Relaxed surfaces of HfNb2C2 (R-3m)

Miller indices refer to the conventional cell with roughly a = 3.2 Å, c = 22.7 Å. A slab's termination, or an adsorbate's site, needn't be the most stable one. Unless it was free, the lattice is the bulk crystal's, which may come from another functional.

A (0001) slab (4 C, 2 Hf and 4 Nb atoms), relaxed in RPBE:
10
Lattice="3.2145 0 0 -1.6073 2.7838 0 0 0 27.8495" pbc="T T F"
Nb 0 0 7.564
C 1.607 0.928 8.657
Hf 0 1.856 10.099
C 0 0 11.508
Nb 1.607 0.928 12.669
Nb 0 1.856 15.18
C 0 0 16.341
Hf 1.607 0.928 17.75
C 0 1.856 19.193
Nb 0 0 20.285

A (0001) slab with H added as an adsorbate (16 C, 1 H, 8 Hf and 16 Nb atoms), relaxed in RPBE with the first 20 atoms held:
41
Lattice="6.429 0 0 -3.2145 5.5677 0 0 0 27.8495" pbc="T T F"
Nb 0 0 6.314
Nb 3.215 0 6.314
Nb -1.607 2.784 6.314
Nb 1.607 2.784 6.314
C 1.607 0.928 7.407
C 4.822 0.928 7.407
C 0 3.712 7.407
C 3.215 3.712 7.407
Hf 0 1.856 8.849
Hf 3.215 1.856 8.849
Hf -1.607 4.64 8.849
Hf 1.607 4.64 8.849
C 0 0 10.258
C 3.215 0 10.258
C -1.607 2.784 10.258
C 1.607 2.784 10.258
Nb 1.607 0.928 11.419
Nb 4.822 0.928 11.419
Nb 0 3.712 11.419
Nb 3.215 3.712 11.419
Nb 0 1.855 13.93
Nb 3.215 1.856 13.925
Nb -1.608 4.64 13.93
Nb 1.608 4.64 13.93
C 0 0 15.091
C 3.215 0 15.09
C -1.607 2.784 15.09
C 1.607 2.784 15.09
Hf 1.614 0.932 16.508
Hf 4.815 0.932 16.508
Hf 0 3.712 16.498
Hf 3.215 3.704 16.508
C 0 1.851 17.937
C 3.215 1.856 17.903
C -1.612 4.642 17.937
C 1.612 4.642 17.937
Nb 0 0 19.047
Nb -1.598 2.789 19.042
Nb 1.598 2.789 19.042
Nb 0 5.557 19.042
H 0 3.712 20.03

A (0001) slab with H added as an adsorbate (16 C, 1 H, 8 Hf and 16 Nb atoms), relaxed in RPBE with the first 20 atoms held:
41
Lattice="6.429 0 0 -3.2145 5.5677 0 0 0 27.8495" pbc="T T F"
Nb 0 0 6.314
Nb 3.215 0 6.314
Nb -1.607 2.784 6.314
Nb 1.607 2.784 6.314
C 1.607 0.928 7.407
C 4.822 0.928 7.407
C 0 3.712 7.407
C 3.215 3.712 7.407
Hf 0 1.856 8.849
Hf 3.215 1.856 8.849
Hf -1.607 4.64 8.849
Hf 1.607 4.64 8.849
C 0 0 10.258
C 3.215 0 10.258
C -1.607 2.784 10.258
C 1.607 2.784 10.258
Nb 1.607 0.928 11.419
Nb 4.822 0.928 11.419
Nb 0 3.712 11.419
Nb 3.215 3.712 11.419
Nb -0.003 1.854 13.929
Nb 3.216 1.854 13.929
Nb -1.608 4.64 13.924
Nb 1.607 4.642 13.929
C -1.608 2.785 15.095
C 1.607 2.784 15.082
C -3.214 5.567 15.095
C -0.002 5.567 15.095
Hf 1.607 0.932 16.505
Hf 4.821 0.928 16.502
Hf 0.004 3.709 16.505
Hf 3.21 3.709 16.505
C -1.608 4.639 17.864
C 0.004 1.858 17.955
C 3.209 1.859 17.955
C 1.607 4.634 17.955
Nb 1.607 2.784 19.041
Nb -1.608 2.809 19.054
Nb -3.193 5.555 19.054
Nb -0.022 5.555 19.054
H -1.607 4.64 20.194
